Relaxed structures from a DFT study of iPrOH adsorbed on Si(111), with one H on each top Si atom

They can include metastable forms and reference structures, such as a clean host or a free molecule. Learned potentials proposed many of the starting structures, and made any amorphous part.

A slab (C3H26OSi54), relaxed in r2SCAN+rVV10 with the first 27 atoms held:
84
Lattice="11.531 0 0 -5.7655 9.9862 0 0 0 31" pbc="T T F"
H 1.922 1.11 5
H 5.766 1.11 5
H 9.609 1.11 5
H 0 4.438 5
H 3.844 4.438 5
H 7.687 4.438 5
H -1.922 7.767 5
H 1.922 7.767 5
H 5.766 7.767 5
Si 1.922 1.11 6.496
Si 5.766 1.11 6.496
Si 9.609 1.11 6.496
Si 0 4.438 6.496
Si 3.844 4.438 6.496
Si 7.687 4.438 6.496
Si -1.922 7.767 6.496
Si 1.922 7.767 6.496
Si 5.766 7.767 6.496
Si 0 0 7.28
Si 3.844 0 7.28
Si 7.687 0 7.28
Si -1.922 3.329 7.28
Si 1.922 3.329 7.28
Si 5.766 3.329 7.28
Si -3.844 6.657 7.28
Si 0 6.657 7.28
Si 3.844 6.657 7.28
Si 0.002 0.001 9.629
Si 3.845 0 9.63
Si 7.686 0.002 9.63
Si -1.921 3.329 9.632
Si 1.923 3.327 9.629
Si 5.767 3.327 9.63
Si -3.841 6.657 9.63
Si -0.002 6.657 9.63
Si 3.843 6.657 9.622
Si 0.001 2.219 10.42
Si 3.845 2.218 10.419
Si 7.69 2.22 10.425
Si -1.921 5.546 10.426
Si 1.924 5.548 10.409
Si 5.764 5.549 10.405
Si -3.842 8.876 10.417
Si 0.001 8.876 10.418
Si 3.845 8.874 10.405
Si 0.007 2.222 12.773
Si 3.845 2.219 12.772
Si 7.688 2.221 12.782
Si -1.918 5.545 12.782
Si 1.925 5.548 12.755
Si 5.76 5.55 12.751
Si -3.841 8.876 12.769
Si 0.001 8.876 12.77
Si 3.845 8.87 12.752
Si 1.925 1.107 13.536
Si 5.766 1.107 13.537
Si 9.616 1.099 13.515
Si 0.014 4.441 13.533
Si 3.845 4.441 13.526
Si 7.675 4.448 13.526
Si -1.92 7.767 13.536
Si 1.925 7.765 13.524
Si 5.767 7.765 13.521
H 9.625 1.043 15.01
H 1.922 1.105 15.032
H 5.765 1.105 15.033
H 0.065 4.444 15.023
H 3.849 4.45 15.021
H 7.623 4.477 15.019
H -1.92 7.772 15.032
H 1.934 7.763 15.02
H 5.758 7.761 15.018
H 9.536 3.393 15.803
H -0.642 1.76 16.758
C -1.829 3.304 16.889
H -0.862 5.224 17.035
H 8.495 1.513 17.071
O -0.576 2.653 17.113
H 7.599 3.017 17.301
H -2.616 5.268 17.289
C 8.552 2.519 17.495
C -1.707 4.693 17.476
H 8.687 2.43 18.575
H -1.547 4.631 18.554

A slab (C3H26OSi54), relaxed in r2SCAN+rVV10 with the first 27 atoms held:
84
Lattice="11.531 0 0 -5.7655 9.9862 0 0 0 31" pbc="T T F"
H 1.922 1.11 5
H 5.766 1.11 5
H 9.609 1.11 5
H 0 4.438 5
H 3.844 4.438 5
H 7.687 4.438 5
H -1.922 7.767 5
H 1.922 7.767 5
H 5.766 7.767 5
Si 1.922 1.11 6.496
Si 5.766 1.11 6.496
Si 9.609 1.11 6.496
Si 0 4.438 6.496
Si 3.844 4.438 6.496
Si 7.687 4.438 6.496
Si -1.922 7.767 6.496
Si 1.922 7.767 6.496
Si 5.766 7.767 6.496
Si 0 0 7.28
Si 3.844 0 7.28
Si 7.687 0 7.28
Si -1.922 3.329 7.28
Si 1.922 3.329 7.28
Si 5.766 3.329 7.28
Si -3.844 6.657 7.28
Si 0 6.657 7.28
Si 3.844 6.657 7.28
Si 0 0.001 9.628
Si -1.92 3.329 9.627
Si 1.92 3.329 9.628
Si 5.765 3.33 9.628
Si -3.844 6.658 9.629
Si 0 6.66 9.63
Si 3.844 6.657 9.629
Si -1.921 9.984 9.631
Si 1.92 9.985 9.63
Si 0 2.219 10.419
Si 3.842 2.219 10.41
Si 7.689 2.219 10.41
Si -1.922 5.547 10.413
Si 1.922 5.547 10.414
Si 5.766 5.548 10.416
Si -3.845 8.877 10.414
Si 0 8.876 10.43
Si 3.844 8.877 10.413
Si 0.001 2.219 12.772
Si 3.838 2.221 12.759
Si 7.692 2.222 12.759
Si -1.922 5.548 12.762
Si 1.922 5.545 12.764
Si 5.766 5.549 12.768
Si -3.845 8.877 12.764
Si -0.002 8.872 12.79
Si 3.847 8.877 12.763
Si 1.924 1.107 13.533
Si 5.765 1.119 13.513
Si 9.608 1.108 13.529
Si -0.001 4.44 13.53
Si 3.844 4.437 13.526
Si 7.69 4.438 13.527
Si -1.933 7.761 13.533
Si 1.932 7.762 13.53
Si 5.767 7.768 13.53
H 1.931 1.108 15.029
H 9.6 1.105 15.025
H 5.772 1.168 15.009
H -0.001 4.447 15.026
H 3.842 4.431 15.023
H 7.692 4.433 15.023
H -1.971 7.747 15.023
H 1.963 7.744 15.025
H 5.766 7.77 15.025
H 0.023 8.818 15.953
H 4.39 0.57 16.661
C -0.259 8.991 17.003
O -1.511 9.682 17.04
H 6.739 0.778 17.185
H -1.299 7.114 17.19
H 0.419 7.043 17.619
H 1.792 9.266 17.628
C -0.484 7.653 17.673
C 0.839 9.797 17.675
H -0.746 7.8 18.723
H 0.588 9.974 18.723

A slab (C3H26OSi54), relaxed in r2SCAN+rVV10 with the first 27 atoms held:
84
Lattice="11.531 0 0 -5.7655 9.9862 0 0 0 31" pbc="T T F"
H 1.922 1.11 5
H 5.766 1.11 5
H 9.609 1.11 5
H 0 4.438 5
H 3.844 4.438 5
H 7.687 4.438 5
H -1.922 7.767 5
H 1.922 7.767 5
H 5.766 7.767 5
Si 1.922 1.11 6.496
Si 5.766 1.11 6.496
Si 9.609 1.11 6.496
Si 0 4.438 6.496
Si 3.844 4.438 6.496
Si 7.687 4.438 6.496
Si -1.922 7.767 6.496
Si 1.922 7.767 6.496
Si 5.766 7.767 6.496
Si 0 0 7.28
Si 3.844 0 7.28
Si 7.687 0 7.28
Si -1.922 3.329 7.28
Si 1.922 3.329 7.28
Si 5.766 3.329 7.28
Si -3.844 6.657 7.28
Si 0 6.657 7.28
Si 3.844 6.657 7.28
Si 0 0 9.629
Si 3.843 0.002 9.63
Si 7.688 0 9.629
Si -1.921 3.33 9.629
Si 1.924 3.328 9.63
Si 5.764 3.329 9.631
Si -3.843 6.657 9.629
Si -0.001 6.656 9.627
Si 3.845 6.657 9.629
Si 0.001 2.219 10.415
Si 3.845 2.219 10.427
Si 7.689 2.22 10.412
Si -1.921 5.548 10.419
Si 1.921 5.548 10.412
Si 5.768 5.548 10.418
Si -3.843 8.876 10.415
Si 0 8.874 10.41
Si 3.845 8.876 10.416
Si 0 2.22 12.767
Si 3.842 2.223 12.786
Si 7.693 2.222 12.762
Si -1.922 5.546 12.772
Si 1.922 5.547 12.76
Si 5.767 5.547 12.768
Si -3.844 8.874 12.766
Si 0.002 8.87 12.758
Si 3.846 8.874 12.768
Si 1.917 1.104 13.532
Si 5.774 1.103 13.512
Si 9.611 1.108 13.528
Si 0.004 4.438 13.53
Si 3.844 4.448 13.534
Si 7.687 4.438 13.536
Si -1.921 7.767 13.53
Si 1.923 7.764 13.526
Si 5.767 7.765 13.532
H 1.897 1.092 15.028
H 5.804 1.069 15.008
H 9.606 1.111 15.024
H 0.011 4.436 15.026
H 7.689 4.431 15.031
H 3.841 4.481 15.024
H -1.916 7.775 15.026
H 1.918 7.764 15.022
H 5.769 7.767 15.027
H 3.809 2.235 16.074
H 6.071 2.63 16.496
O 5.428 3.2 16.93
C 4.213 2.458 17.074
H 5.17 0.524 17.276
H 3.11 4.299 17.265
C 4.45 1.151 17.81
C 3.241 3.36 17.804
H 3.52 0.585 17.902
H 2.269 2.875 17.901
H 4.84 1.348 18.81
H 3.621 3.588 18.802

A slab (C3H26OSi54), relaxed in r2SCAN+rVV10 with the first 27 atoms held:
84
Lattice="11.531 0 0 -5.7655 9.9862 0 0 0 31" pbc="T T F"
H 1.922 1.11 5
H 5.766 1.11 5
H 9.609 1.11 5
H 0 4.438 5
H 3.844 4.438 5
H 7.687 4.438 5
H -1.922 7.767 5
H 1.922 7.767 5
H 5.766 7.767 5
Si 1.922 1.11 6.496
Si 5.766 1.11 6.496
Si 9.609 1.11 6.496
Si 0 4.438 6.496
Si 3.844 4.438 6.496
Si 7.687 4.438 6.496
Si -1.922 7.767 6.496
Si 1.922 7.767 6.496
Si 5.766 7.767 6.496
Si 0 0 7.28
Si 3.844 0 7.28
Si 7.687 0 7.28
Si -1.922 3.329 7.28
Si 1.922 3.329 7.28
Si 5.766 3.329 7.28
Si -3.844 6.657 7.28
Si 0 6.657 7.28
Si 3.844 6.657 7.28
Si 0 0 9.629
Si 7.687 0 9.629
Si 1.921 3.328 9.628
Si 5.767 3.33 9.63
Si 9.608 3.328 9.629
Si -0.001 6.66 9.626
Si 3.846 6.657 9.63
Si 7.686 6.656 9.63
Si -1.921 9.984 9.628
Si 0 2.219 10.416
Si 3.845 2.217 10.409
Si 7.688 2.218 10.419
Si -1.92 5.548 10.411
Si 1.921 5.549 10.409
Si 5.766 5.547 10.427
Si -3.843 8.876 10.415
Si 0.001 8.877 10.418
Si 3.844 8.876 10.415
Si -0.002 2.219 12.768
Si 3.844 2.212 12.758
Si 7.688 2.22 12.772
Si -1.922 5.548 12.759
Si 5.771 5.547 12.784
Si 1.916 5.55 12.756
Si -3.842 8.875 12.767
Si 0 8.878 12.771
Si 3.843 8.878 12.767
Si 1.922 1.109 13.527
Si 5.767 1.111 13.535
Si 9.609 1.109 13.534
Si -0.001 4.439 13.525
Si 3.835 4.433 13.508
Si 7.698 4.436 13.536
Si -1.921 7.764 13.53
Si 1.923 7.766 13.529
Si 5.765 7.772 13.532
H 1.929 1.112 15.023
H 5.757 1.114 15.031
H 9.612 1.107 15.029
H 0.003 4.445 15.021
H 3.79 4.419 15.003
H 7.727 4.43 15.026
H -1.925 7.759 15.025
H 1.927 7.757 15.025
H 5.766 7.792 15.028
H 5.694 5.516 16.12
H 5.04 3.29 16.406
O 5.836 3.586 16.859
C 5.712 4.994 17.091
H 3.555 4.979 17.295
H 7.851 5.156 17.288
C 4.436 5.315 17.848
C 6.952 5.415 17.849
H 4.339 6.391 18.005
H 6.947 6.492 18.021
H 4.441 4.818 18.82
H 6.991 4.906 18.814
